Relaxed structures from a DFT study of interstitial Ru at the Lomer edge dislocation in Si (Fd-3m)

They can include metastable forms and reference structures, such as a clean host or a free molecule. Learned potentials proposed many of the starting structures, and made any amorphous part.

The defect in the dipole's cell (RuSi560), relaxed in r2SCAN:
561
Lattice="19.118 -19.3038 -1.9265 19.1181 19.3038 1.9234 0 0 15.3992" pbc="T T T"
Si 19.223 -17.244 0.001
Si 21.234 -15.857 -0.001
Si 17.412 -15.838 0.002
Si 15.892 -11.692 -0.002
Si 19.632 -11.737 -0.002
Si 23.476 -11.715 -0.003
Si 12.117 -11.589 -0.005
Si 14.04 -10.317 -0.003
Si 17.779 -10.326 -0.002
Si 21.551 -10.337 -0.003
Si 25.453 -10.341 -0.003
Si 8.277 -6.487 0
Si 12.11 -6.485 -0.001
Si 15.813 -6.322 -0.001
Si 19.515 -6.195 -0.003
Si 23.386 -6.151 -0.003
Si 27.366 -5.983 -0.003
Si 31.338 -6.04 -0.002
Si 10.193 -5.246 -0.001
Si 6.499 -5.034 0
Si 13.889 -5.032 -0.001
Si 17.559 -4.819 -0.002
Si 21.372 -4.797 -0.003
Si 25.268 -4.712 -0.003
Si 33.396 -4.735 -0.002
Si 29.379 -4.574 -0.004
Ru 28.342 -1.55 -0.004
Si 9.001 -1.249 -0.001
Si 11.38 -1.25 0
Si 5.431 -0.766 0
Si 14.948 -0.764 -0.002
Si 1.581 -0.71 0
Si 18.797 -0.707 -0.001
Si 22.631 -0.66 -0.003
Si 35.975 -0.668 -0.002
Si 32.107 -0.564 -0.003
Si 26.189 -0.542 -0.004
Si 29.473 -2.996 1.802
Si 18.879 -18.589 1.926
Si 17.593 -14.484 1.926
Si 21.408 -14.486 1.924
Si 19.54 -13.102 1.924
Si 23.405 -13.119 1.923
Si 15.827 -13.005 1.923
Si 10.193 -9.033 1.923
Si 14.04 -9.03 1.922
Si 17.776 -8.99 1.923
Si 21.548 -8.946 1.922
Si 25.454 -8.902 1.921
Si 29.316 -8.891 1.92
Si 8.265 -7.763 1.924
Si 12.12 -7.762 1.923
Si 15.882 -7.637 1.923
Si 19.617 -7.562 1.923
Si 23.461 -7.553 1.921
Si 27.379 -7.439 1.916
Si 10.191 -4.001 1.925
Si 6.592 -3.733 1.926
Si 13.791 -3.732 1.925
Si 17.354 -3.465 1.924
Si 21.158 -3.429 1.921
Si 25.062 -3.312 1.908
Si 33.573 -3.349 1.928
Si 8.506 -2.482 1.925
Si 11.875 -2.483 1.925
Si 5.006 -2.1 1.926
Si 15.376 -2.098 1.924
Si 19.152 -2.049 1.924
Si 22.983 -2.007 1.926
Si 35.644 -2.019 1.923
Si 31.712 -1.904 1.912
Si 26.868 -1.792 1.871
Si 7.946 1.903 1.925
Si 12.434 1.902 1.925
Si 3.955 2.028 1.926
Si 16.424 2.029 1.925
Si 20.273 2.062 1.928
Si 34.554 2.1 1.927
Si 27.629 2.297 1.854
Si 31.016 2.436 1.923
Si 10.19 3.126 1.925
Si 6.055 3.356 1.925
Si 14.325 3.354 1.925
Si 18.264 3.446 1.926
Si 22.065 3.494 1.941
Si 25.745 3.643 1.903
Si 32.932 3.699 1.922
Si 29.278 3.894 1.891
Si 8.26 7.509 1.924
Si 12.127 7.505 1.924
Si 16.032 7.58 1.925
Si 19.873 7.565 1.925
Si 23.621 7.597 1.92
Si 27.382 7.718 1.919
Si 10.196 8.957 1.924
Si 14.057 8.952 1.925
Si 17.954 8.961 1.925
Si 21.733 8.966 1.923
Si 25.462 8.988 1.922
Si 29.31 8.989 1.921
Si 23.694 12.978 1.923
Si 16.149 13.131 1.924
Si 20.002 13.097 1.924
Si 18.148 14.494 1.924
Si 21.95 14.48 1.924
Si 24.029 2.144 1.973
Si 21.232 -15.857 3.849
Si 17.407 -15.841 3.849
Si 15.891 -11.693 3.848
Si 19.632 -11.735 3.848
Si 23.477 -11.714 3.847
Si 12.113 -11.598 3.836
Si 14.035 -10.322 3.842
Si 17.778 -10.326 3.848
Si 21.551 -10.336 3.847
Si 25.453 -10.34 3.845
Si 12.108 -6.487 3.849
Si 19.515 -6.195 3.848
Si 23.384 -6.149 3.843
Si 27.36 -5.965 3.822
Si 31.271 -5.977 3.828
Si 10.192 -5.248 3.85
Si 13.888 -5.034 3.849
Si 17.558 -4.823 3.849
Si 21.374 -4.799 3.846
Si 25.268 -4.71 3.834
Si 33.368 -4.734 3.849
Si 29.317 -4.456 3.779
Si 9.001 -1.248 3.85
Si 14.956 -0.764 3.85
Si 32.016 -0.553 3.848
Si 12.826 0.55 3.85
Si 16.759 0.674 3.85
Si 30.516 1.201 3.846
Si 10.191 4.59 3.85
Si 6.178 4.756 3.849
Si 25.627 4.97 3.827
Si 33.02 5.003 3.845
Si 29.294 5.168 3.815
Si 8.234 6.059 3.849
Si 12.149 6.056 3.85
Si 23.696 6.273 3.837
Si 27.396 6.437 3.841
Si 31.214 6.423 3.831
Si 21.736 10.303 3.848
Si 25.463 10.273 3.847
Si 23.623 11.665 3.849
Si 20.349 17.25 3.85
Si 19.22 -17.244 3.85
Si 8.276 -6.489 3.851
Si 15.811 -6.326 3.851
Si 6.497 -5.035 3.851
Si 11.381 -1.249 3.85
Si 5.425 -0.766 3.851
Si 1.567 -0.709 3.852
Si 18.817 -0.706 3.851
Si 22.683 -0.659 3.854
Si 35.943 -0.666 3.851
Si 26.607 -0.534 3.852
Si 7.554 0.55 3.85
Si 3.623 0.673 3.851
Si 20.626 0.717 3.851
Si 24.49 0.775 3.864
Si 34.133 0.765 3.85
Si 28.13 1.202 3.851
Si 14.205 4.753 3.85
Si 18.094 4.815 3.851
Si 21.899 4.834 3.864
Si 16.098 6.179 3.851
Si 19.956 6.209 3.856
Si 17.964 10.347 3.851
Si 14.067 10.381 3.854
Si 16.053 11.738 3.853
Si 19.895 11.731 3.85
Si 12.149 11.842 3.856
Si 22.147 15.836 3.85
Si 18.348 15.861 3.851
Si 18.87 -18.591 5.773
Si 17.592 -14.485 5.773
Si 21.409 -14.484 5.773
Si 19.54 -13.103 5.772
Si 23.406 -13.116 5.773
Si 15.826 -13.007 5.773
Si 10.193 -9.038 5.774
Si 14.033 -9.041 5.774
Si 17.776 -8.991 5.773
Si 21.548 -8.945 5.771
Si 25.457 -8.896 5.765
Si 29.312 -8.886 5.766
Si 8.265 -7.767 5.775
Si 12.119 -7.765 5.774
Si 15.876 -7.644 5.774
Si 19.616 -7.562 5.772
Si 23.462 -7.551 5.769
Si 27.382 -7.428 5.756
Si 10.191 -4 5.774
Si 6.587 -3.732 5.775
Si 13.797 -3.731 5.774
Si 17.371 -3.464 5.773
Si 21.195 -3.431 5.772
Si 25.144 -3.331 5.77
Si 33.485 -3.338 5.773
Si 29.312 -3.072 5.762
Si 8.504 -2.483 5.774
Si 11.878 -2.483 5.774
Si 4.997 -2.102 5.775
Si 15.386 -2.1 5.773
Si 19.176 -2.052 5.773
Si 23.035 -2.015 5.773
Si 35.593 -2.02 5.773
Si 27.035 -1.881 5.77
Si 31.59 -1.89 5.772
Si 7.945 1.903 5.775
Si 12.436 1.902 5.775
Si 3.953 2.029 5.776
Si 16.43 2.028 5.775
Si 20.283 2.06 5.776
Si 24.073 2.105 5.781
Si 34.544 2.097 5.774
Si 27.627 2.446 5.769
Si 31.005 2.451 5.766
Si 10.19 3.127 5.775
Si 6.054 3.356 5.775
Si 14.328 3.354 5.775
Si 18.27 3.444 5.776
Si 22.093 3.467 5.778
Si 25.705 3.694 5.769
Si 32.927 3.701 5.77
Si 29.313 3.963 5.767
Si 8.26 7.51 5.773
Si 12.126 7.507 5.774
Si 16.032 7.58 5.777
Si 19.871 7.569 5.779
Si 23.625 7.593 5.765
Si 27.384 7.714 5.768
Si 14.058 8.95 5.778
Si 10.194 8.96 5.772
Si 17.953 8.963 5.778
Si 21.736 8.963 5.771
Si 25.464 8.985 5.771
Si 29.311 8.987 5.77
Si 23.692 12.977 5.775
Si 16.132 13.137 5.778
Si 19.996 13.097 5.776
Si 18.138 14.493 5.776
Si 21.945 14.478 5.775
Si 19.22 -17.244 7.696
Si 21.232 -15.857 7.697
Si 17.407 -15.841 7.696
Si 15.891 -11.693 7.698
Si 19.633 -11.735 7.697
Si 23.48 -11.708 7.697
Si 12.112 -11.598 7.711
Si 14.035 -10.323 7.705
Si 17.778 -10.326 7.697
Si 21.552 -10.335 7.696
Si 25.457 -10.33 7.697
Si 8.275 -6.488 7.699
Si 12.109 -6.487 7.698
Si 15.813 -6.325 7.697
Si 19.518 -6.195 7.697
Si 23.386 -6.155 7.696
Si 27.351 -6.001 7.697
Si 31.275 -6.005 7.697
Si 10.191 -5.247 7.699
Si 6.495 -5.035 7.699
Si 13.889 -5.034 7.698
Si 17.561 -4.823 7.697
Si 21.379 -4.802 7.697
Si 25.275 -4.726 7.696
Si 33.352 -4.731 7.698
Si 29.313 -4.536 7.697
Si 9.001 -1.248 7.698
Si 11.381 -1.248 7.699
Si 5.422 -0.766 7.699
Si 14.96 -0.765 7.698
Si 1.559 -0.709 7.7
Si 18.826 -0.708 7.698
Si 22.699 -0.664 7.697
Si 35.928 -0.667 7.697
Si 26.64 -0.544 7.697
Si 31.988 -0.545 7.697
Si 7.553 0.549 7.699
Si 12.829 0.549 7.699
Si 3.619 0.672 7.7
Si 16.765 0.672 7.698
Si 20.636 0.713 7.698
Si 24.508 0.768 7.698
Si 34.119 0.764 7.696
Si 28.125 1.22 7.696
Si 30.51 1.225 7.697
Si 10.191 4.592 7.699
Si 6.178 4.758 7.699
Si 14.205 4.754 7.7
Si 18.096 4.815 7.7
Si 21.91 4.822 7.698
Si 25.612 4.997 7.697
Si 33.018 5.003 7.697
Si 29.313 5.207 7.697
Si 8.234 6.062 7.699
Si 12.148 6.059 7.7
Si 16.098 6.179 7.702
Si 19.963 6.2 7.699
Si 23.685 6.289 7.698
Si 27.395 6.445 7.698
Si 31.231 6.446 7.697
Si 21.738 10.298 7.699
Si 25.464 10.268 7.698
Si 14.052 10.399 7.694
Si 17.959 10.352 7.701
Si 16.047 11.741 7.701
Si 19.895 11.728 7.7
Si 23.624 11.662 7.699
Si 12.128 11.866 7.686
Si 22.132 15.837 7.699
Si 18.313 15.865 7.7
Si 20.328 17.25 7.699
Si 18.879 -18.589 9.621
Si 17.593 -14.484 9.62
Si 21.409 -14.485 9.621
Si 19.54 -13.102 9.621
Si 23.406 -13.116 9.62
Si 15.827 -13.005 9.623
Si 10.192 -9.033 9.625
Si 14.04 -9.03 9.625
Si 17.777 -8.99 9.622
Si 21.549 -8.946 9.623
Si 25.457 -8.896 9.629
Si 29.312 -8.887 9.628
Si 8.264 -7.763 9.624
Si 12.12 -7.762 9.624
Si 15.882 -7.637 9.623
Si 19.618 -7.562 9.622
Si 23.462 -7.552 9.624
Si 27.383 -7.428 9.638
Si 10.191 -3.999 9.623
Si 6.587 -3.732 9.623
Si 13.797 -3.731 9.622
Si 17.371 -3.464 9.621
Si 21.195 -3.432 9.621
Si 25.145 -3.331 9.623
Si 33.484 -3.337 9.622
Si 29.312 -3.073 9.632
Si 8.505 -2.482 9.623
Si 11.878 -2.483 9.623
Si 4.997 -2.101 9.624
Si 15.386 -2.1 9.622
Si 19.176 -2.052 9.622
Si 23.035 -2.015 9.621
Si 35.593 -2.02 9.621
Si 27.035 -1.881 9.624
Si 31.59 -1.89 9.622
Si 7.944 1.903 9.623
Si 12.436 1.902 9.623
Si 3.953 2.029 9.623
Si 16.429 2.028 9.622
Si 20.284 2.058 9.62
Si 24.073 2.105 9.614
Si 34.544 2.097 9.619
Si 27.627 2.446 9.623
Si 31.005 2.451 9.628
Si 10.19 3.126 9.623
Si 6.054 3.356 9.623
Si 14.328 3.353 9.623
Si 18.271 3.442 9.622
Si 22.093 3.466 9.619
Si 25.705 3.694 9.626
Si 32.927 3.701 9.623
Si 29.313 3.963 9.628
Si 8.26 7.515 9.623
Si 12.123 7.512 9.623
Si 16.025 7.588 9.623
Si 19.87 7.568 9.619
Si 23.625 7.593 9.631
Si 27.384 7.714 9.627
Si 10.192 8.967 9.623
Si 14.048 8.965 9.624
Si 17.953 8.962 9.622
Si 21.736 8.963 9.627
Si 25.464 8.985 9.626
Si 29.311 8.986 9.625
Si 23.689 12.978 9.623
Si 16.122 13.142 9.625
Si 19.99 13.099 9.623
Si 18.13 14.493 9.623
Si 21.941 14.478 9.623
Si 19.224 -17.244 11.546
Si 21.234 -15.857 11.546
Si 17.411 -15.838 11.543
Si 15.892 -11.693 11.548
Si 19.632 -11.737 11.547
Si 23.476 -11.714 11.547
Si 14.04 -10.317 11.549
Si 17.779 -10.326 11.548
Si 21.551 -10.337 11.547
Si 25.453 -10.341 11.549
Si 8.276 -6.486 11.549
Si 12.109 -6.485 11.548
Si 15.814 -6.322 11.547
Si 19.516 -6.195 11.546
Si 23.384 -6.15 11.549
Si 10.192 -5.246 11.548
Si 6.496 -5.034 11.548
Si 13.889 -5.032 11.547
Si 17.56 -4.82 11.547
Si 21.374 -4.799 11.548
Si 33.368 -4.734 11.547
Si 9.001 -1.248 11.547
Si 11.381 -1.249 11.548
Si 5.425 -0.766 11.548
Si 14.956 -0.764 11.546
Si 1.567 -0.709 11.547
Si 18.818 -0.706 11.545
Si 22.683 -0.66 11.541
Si 35.943 -0.666 11.543
Si 32.016 -0.554 11.547
Si 26.607 -0.534 11.541
Si 7.554 0.55 11.548
Si 12.826 0.55 11.547
Si 3.623 0.673 11.548
Si 16.759 0.674 11.546
Si 20.626 0.716 11.545
Si 24.49 0.775 11.531
Si 34.133 0.765 11.543
Si 28.13 1.201 11.542
Si 30.517 1.201 11.549
Si 10.19 4.591 11.547
Si 6.178 4.757 11.548
Si 14.204 4.754 11.547
Si 18.094 4.816 11.544
Si 21.899 4.832 11.533
Si 33.02 5.002 11.548
Si 8.234 6.062 11.548
Si 12.148 6.059 11.547
Si 16.097 6.179 11.545
Si 19.956 6.207 11.542
Si 17.96 10.348 11.547
Si 21.734 10.303 11.548
Si 25.462 10.273 11.549
Si 16.048 11.739 11.547
Si 19.892 11.731 11.548
Si 23.622 11.665 11.548
Si 22.132 15.837 11.547
Si 18.313 15.865 11.548
Si 20.328 17.25 11.547
Si 12.117 -11.589 11.552
Si 27.361 -5.965 11.572
Si 31.27 -5.977 11.566
Si 25.268 -4.712 11.558
Si 29.317 -4.456 11.615
Si 25.627 4.97 11.568
Si 29.294 5.167 11.579
Si 23.696 6.272 11.559
Si 27.396 6.437 11.555
Si 31.214 6.422 11.563
Si 14.052 10.398 11.554
Si 12.128 11.866 11.561
Si 24.03 2.143 13.423
Si 18.896 -18.588 13.473
Si 17.591 -14.487 13.472
Si 21.408 -14.487 13.472
Si 19.539 -13.104 13.472
Si 23.405 -13.119 13.472
Si 15.826 -13.006 13.473
Si 10.193 -9.031 13.473
Si 14.04 -9.029 13.473
Si 17.777 -8.99 13.472
Si 21.548 -8.946 13.471
Si 25.454 -8.902 13.473
Si 29.316 -8.892 13.474
Si 8.265 -7.762 13.474
Si 12.121 -7.761 13.473
Si 15.882 -7.636 13.472
Si 19.617 -7.561 13.472
Si 23.462 -7.553 13.472
Si 27.379 -7.44 13.477
Si 10.191 -4 13.473
Si 6.592 -3.732 13.473
Si 13.792 -3.731 13.473
Si 17.355 -3.464 13.471
Si 21.158 -3.429 13.472
Si 25.062 -3.314 13.484
Si 33.574 -3.35 13.467
Si 8.506 -2.482 13.473
Si 11.876 -2.483 13.473
Si 5.006 -2.1 13.474
Si 15.376 -2.098 13.472
Si 19.153 -2.048 13.472
Si 22.984 -2.008 13.468
Si 35.644 -2.019 13.471
Si 31.713 -1.905 13.482
Si 26.864 -1.792 13.523
Si 7.945 1.903 13.473
Si 12.434 1.902 13.472
Si 3.956 2.029 13.473
Si 16.424 2.029 13.471
Si 20.272 2.063 13.468
Si 34.554 2.099 13.466
Si 27.629 2.297 13.538
Si 31.016 2.436 13.472
Si 10.19 3.127 13.472
Si 6.055 3.356 13.472
Si 14.325 3.354 13.472
Si 18.263 3.447 13.471
Si 22.065 3.492 13.457
Si 25.745 3.642 13.492
Si 32.932 3.7 13.472
Si 29.278 3.893 13.504
Si 8.26 7.51 13.474
Si 12.126 7.506 13.474
Si 16.032 7.579 13.471
Si 19.873 7.565 13.471
Si 23.621 7.597 13.475
Si 27.382 7.718 13.475
Si 14.058 8.949 13.47
Si 10.194 8.959 13.476
Si 17.955 8.96 13.472
Si 21.733 8.966 13.473
Si 25.462 8.987 13.474
Si 29.31 8.989 13.473
Si 23.691 12.979 13.472
Si 16.132 13.137 13.47
Si 19.994 13.099 13.472
Si 18.137 14.494 13.472
Si 21.945 14.48 13.473
Si 29.475 -2.996 13.591
Si 7.557 0.55 15.399
Si 12.822 0.55 15.398
Si 3.631 0.674 15.399
Si 16.748 0.676 15.398
Si 20.596 0.723 15.398
Si 34.179 0.774 15.396
Si 24.34 0.903 15.398
Si 28.23 0.909 15.397
Si 30.607 1.174 15.397
Si 10.191 4.589 15.398
Si 6.178 4.755 15.398
Si 14.205 4.752 15.398
Si 18.095 4.815 15.398
Si 21.905 4.825 15.398
Si 25.618 4.973 15.397
Si 33.02 5.001 15.396
Si 29.301 5.183 15.397
Si 8.234 6.059 15.399
Si 12.149 6.056 15.398
Si 16.098 6.179 15.398
Si 19.96 6.203 15.398
Si 23.692 6.277 15.397
Si 27.391 6.437 15.397
Si 31.222 6.432 15.397
Si 17.964 10.347 15.397
Si 21.735 10.303 15.397
Si 25.463 10.274 15.397
Si 14.067 10.381 15.394
Si 16.053 11.737 15.396
Si 19.895 11.732 15.397
Si 23.623 11.666 15.397
Si 12.149 11.842 15.392
Si 22.147 15.836 15.397
Si 18.348 15.862 15.397
Si 20.349 17.251 15.397
